Relaxed structures: Fm-3m ThSe(100) on I4/m Zr5Te4(110)

8 cells of ThSe(100) on 5 of Zr5Te4(110), with [01-3] along [1-13]; the film is strained by +3.2% and +1.9% in the plane and −0.8% along its normal. The learned potential PET-MAD placed the film on the substrate, for up to three pairs of terminations. DFT then relaxed up to 6 Å on each side of the interface, with the rest of the substrate held and the rest of the film rigid, and the same atoms of each slab alone.

The interface (32 Se, 40 Te, 32 Th and 50 Zr atoms), relaxed in r2SCAN+rVV10:
154
Lattice="5.8044 7.6397 0 -13.5437 7.6397 0 0 0 38.4" pbc="T T F"
Te -0.001 1.68 6.911
Te -9.675 9.32 6.911
Te -5.806 9.32 6.911
Te -1.936 9.32 6.911
Te 1.934 9.32 6.911
Zr -11.611 7.187 7.265
Zr -7.741 7.187 7.265
Zr -3.872 7.187 7.265
Zr -0.002 7.187 7.265
Zr 3.867 7.187 7.265
Te -5.805 5.065 7.692
Te -1.936 5.065 7.692
Te 1.934 5.065 7.692
Te -7.74 12.704 7.692
Te -3.87 12.704 7.692
Zr -1.934 2.435 8.995
Zr -11.608 10.075 8.995
Zr -7.738 10.075 8.995
Zr -3.869 10.075 8.995
Zr 0.001 10.075 8.995
Zr -9.675 7.628 9.515
Zr -5.805 7.628 9.515
Zr -1.935 7.628 9.515
Zr 1.934 7.628 9.515
Zr -7.74 15.268 9.515
Zr -7.737 5.177 9.918
Zr -3.868 5.177 9.918
Zr 0.002 5.177 9.918
Zr 3.871 5.177 9.918
Zr -5.803 12.817 9.918
Te -3.87 2.544 11.222
Te 0 2.544 11.222
Te -9.674 10.184 11.222
Te -5.804 10.184 11.222
Te -1.935 10.184 11.222
Zr -11.609 8.086 11.933
Zr -7.739 8.086 11.933
Zr -3.87 8.086 11.933
Zr 0 8.086 11.933
Zr 3.87 8.086 11.933
Te -9.674 5.884 12.01
Te -5.804 5.884 12.01
Te -1.935 5.884 12.01
Te 1.935 5.884 12.01
Te -7.739 13.523 12.01
Te -1.935 1.756 14.562
Zr -9.674 7.193 14.639
Zr -5.804 7.193 14.639
Zr -1.935 7.193 14.639
Zr 1.935 7.193 14.639
Te -11.609 9.396 14.562
Te -7.739 9.396 14.562
Te -3.87 9.396 14.562
Te 0 9.396 14.562
Zr -7.739 14.833 14.639
Te -7.736 5.066 15.33
Te 0.005 5.101 15.3
Te 3.851 5.091 15.294
Te -5.788 12.726 15.264
Te -3.878 5.095 15.37
Zr -9.695 10.107 16.647
Zr -5.792 10.104 16.643
Zr -3.851 2.473 16.727
Zr -0.005 2.505 16.692
Zr -1.959 10.088 16.731
Zr -11.653 7.636 17.079
Zr -7.733 7.582 17.085
Zr -3.888 7.637 17.131
Zr 0.027 7.669 17.074
Zr 3.888 7.66 17.127
Zr -7.722 12.701 17.411
Zr -1.876 5.126 17.503
Zr 1.948 5.183 17.49
Zr -3.912 12.701 17.485
Zr -5.845 5.077 17.553
Te -7.728 10.095 18.797
Te 1.955 2.652 18.891
Te -0.003 10.102 18.93
Te -1.871 2.561 18.979
Te -3.995 10.134 18.962
Zr -9.782 8.086 19.334
Te -3.838 5.815 19.532
Te 4.048 5.796 19.531
Te 0.016 6.037 19.534
Te -5.868 13.471 19.508
Zr 0.098 0.493 19.583
Zr -5.922 7.968 19.58
Zr 2.109 8.029 19.554
Zr -2.007 8.094 19.634
Te -7.911 5.804 19.652
Se -12.048 8.647 22.164
Se -4.415 2.986 22.312
Se -6.019 6.91 22.307
Se -2.436 8.903 22.261
Se -8.143 10.636 22.289
Th -1.528 1.877 22.435
Se -0.444 4.639 22.424
Se 3.027 6.806 22.407
Th -5.236 9.793 22.399
Se -4.428 12.641 22.428
Th -7.546 13.563 22.387
Th 2.498 3.834 22.457
Th 0.212 7.627 22.47
Th -8.875 7.692 22.468
Th -7.261 4.155 22.552
Th -3.268 5.892 22.602
Th -6.466 6.828 25.24
Th -12.198 8.724 25.188
Th -2.416 8.728 25.233
Th -8.384 10.678 25.24
Th -4.31 3.044 25.269
Th -0.678 4.973 25.311
Th 3.459 6.766 25.291
Th -4.204 12.488 25.309
Se -1.48 2.043 25.439
Se 2.234 3.985 25.421
Se -5.413 9.68 25.41
Se -7.139 13.447 25.402
Se -3.565 5.957 25.528
Se -9.354 7.8 25.464
Se 0.537 7.797 25.453
Se -1.361 11.537 25.488
Se -4.396 2.966 28.176
Se -0.526 4.876 28.176
Se -6.331 6.786 28.176
Se 3.343 6.786 28.176
Se -12.135 8.696 28.176
Se -2.461 8.696 28.176
Se -8.266 10.606 28.176
Se -4.396 12.516 28.176
Th -1.493 2.01 28.471
Th 2.377 3.92 28.471
Th -3.428 5.83 28.471
Th -9.232 7.739 28.471
Th 0.442 7.739 28.471
Th -5.363 9.649 28.471
Th -1.493 11.559 28.471
Th -7.297 13.469 28.471
Th -4.386 2.878 30.988
Th -0.516 4.788 30.988
Th -6.321 6.698 30.988
Th 3.353 6.698 30.988
Th -12.125 8.608 30.988
Th -2.451 8.608 30.988
Th -8.255 10.518 30.988
Th -4.386 12.428 30.988
Se -1.486 1.924 31.526
Se 2.383 3.834 31.526
Se -3.421 5.744 31.526
Se -9.226 7.654 31.526
Se 0.449 7.654 31.526
Se -5.356 9.564 31.526
Se -1.486 11.474 31.526
Se -7.291 13.383 31.526

The strained slab of Fm-3m ThSe(100) alone (32 Se and 32 Th atoms), relaxed in r2SCAN+rVV10:
64
Lattice="5.8044 7.6397 0 -13.5437 7.6397 0 0 0 23.04" pbc="T T F"
Se -4.287 3.144 6.836
Se -0.418 5.055 6.833
Se -6.223 6.965 6.834
Se 3.451 6.966 6.836
Se -12.027 8.875 6.834
Se -2.354 8.876 6.836
Se -8.157 10.785 6.837
Se -4.287 12.694 6.834
Th -1.384 2.191 7.41
Th -7.189 4.101 7.411
Th 2.484 4.101 7.41
Th -3.32 6.01 7.41
Th -9.125 7.92 7.41
Th 0.549 7.919 7.41
Th -5.255 9.83 7.41
Th -7.189 13.65 7.41
Th -4.294 3.156 9.94
Th -0.425 5.066 9.936
Th -6.227 6.975 9.937
Th 3.448 6.974 9.94
Th -12.031 8.885 9.937
Th -2.357 8.884 9.94
Th -8.165 10.796 9.941
Th -4.293 12.704 9.937
Se -1.392 2.205 10.267
Se -7.198 4.115 10.268
Se 2.475 4.114 10.268
Se -3.327 6.024 10.268
Se -9.131 7.933 10.268
Se 0.544 7.934 10.268
Se -5.262 9.844 10.267
Se -7.196 13.664 10.268
Se -4.304 3.163 12.912
Se -0.435 5.073 12.912
Se -6.239 6.983 12.912
Se 3.435 6.983 12.912
Se -12.044 8.893 12.912
Se -2.369 8.893 12.912
Se -8.174 10.803 12.912
Se -4.304 12.713 12.912
Th -1.401 2.206 13.208
Th -7.206 4.116 13.208
Th 2.468 4.116 13.208
Th -3.336 6.026 13.208
Th -9.14 7.936 13.208
Th 0.533 7.936 13.208
Th -5.271 9.846 13.208
Th -7.206 13.666 13.208
Th -4.294 3.075 15.725
Th -0.424 4.985 15.725
Th -6.229 6.895 15.725
Th 3.445 6.895 15.725
Th -12.033 8.805 15.725
Th -2.359 8.805 15.725
Th -8.164 10.714 15.725
Th -4.294 12.624 15.725
Se -1.395 2.12 16.263
Se 2.475 4.03 16.263
Se -3.329 5.94 16.263
Se -9.134 7.85 16.263
Se 0.54 7.85 16.263
Se -5.264 9.76 16.263
Se -1.395 11.67 16.263
Se -7.199 13.58 16.263
